Relaxed structures from a DFT study of a free-standing 1.1 nm thick (100) film of CoSi (P213); 20 atomic layers, both faces Co/Si-terminated and cut 0.87 Å above the next Co/Si layer

They can include metastable forms, forms that only their symmetry keeps from distorting, and reference structures, such as a clean host or a free molecule. Many lattices were held, and may come from another functional.

A film (10 Co and 10 Si atoms), relaxed in PBEsol:
20
Lattice="4.3833 0 0 0 4.3833 0 0 0 24.7" pbc="T T F"
Co 0.68 0.627 7.643
Si 1.48 2.807 7.608
Si 2.878 0.68 8.238
Co 3.71 2.839 8.432
Si 0.685 1.514 9.745
Co 1.566 3.744 9.728
Co 2.824 1.569 10.605
Si 3.703 3.719 10.55
Co 0.639 0.657 11.901
Si 1.506 2.892 11.948
Si 2.877 0.701 12.752
Co 3.744 2.849 12.799
Si 0.68 1.528 14.15
Co 1.56 3.76 14.095
Co 2.818 1.553 14.972
Si 3.698 3.706 14.955
Co 0.673 0.647 16.268
Si 1.505 2.872 16.462
Si 2.903 0.615 17.092
Co 3.704 2.819 17.057

A film (10 Co and 10 Si atoms), relaxed in r2SCAN:
20
Lattice="4.3833 0 0 0 4.3833 0 0 0 24.7" pbc="T T F"
Co 0.679 0.623 7.642
Si 1.482 2.804 7.612
Si 2.876 0.681 8.238
Co 3.71 2.838 8.438
Si 0.685 1.516 9.744
Co 1.563 3.746 9.727
Co 2.822 1.571 10.606
Si 3.703 3.722 10.555
Co 0.639 0.657 11.899
Si 1.507 2.891 11.948
Si 2.877 0.7 12.752
Co 3.744 2.849 12.801
Si 0.681 1.53 14.145
Co 1.561 3.763 14.094
Co 2.821 1.554 14.973
Si 3.698 3.708 14.956
Co 0.673 0.646 16.262
Si 1.507 2.873 16.462
Si 2.901 0.612 17.088
Co 3.705 2.814 17.058

A film (10 Co and 10 Si atoms, net moment 2.5 μB), relaxed in r2SCAN:
20
Lattice="4.3833 0 0 0 4.3833 0 0 0 24.7" pbc="T T F"
Co 0.661 0.602 7.604
Si 1.491 2.802 7.582
Si 2.856 0.672 8.196
Co 3.719 2.82 8.454
Si 0.683 1.518 9.739
Co 1.568 3.756 9.721
Co 2.808 1.586 10.613
Si 3.703 3.73 10.55
Co 0.64 0.662 11.892
Si 1.502 2.9 11.953
Si 2.882 0.708 12.747
Co 3.743 2.854 12.808
Si 0.68 1.538 14.15
Co 1.575 3.778 14.087
Co 2.816 1.564 14.979
Si 3.7 3.71 14.961
Co 0.665 0.629 16.246
Si 1.527 2.864 16.504
Si 2.892 0.611 17.118
Co 3.722 2.794 17.096
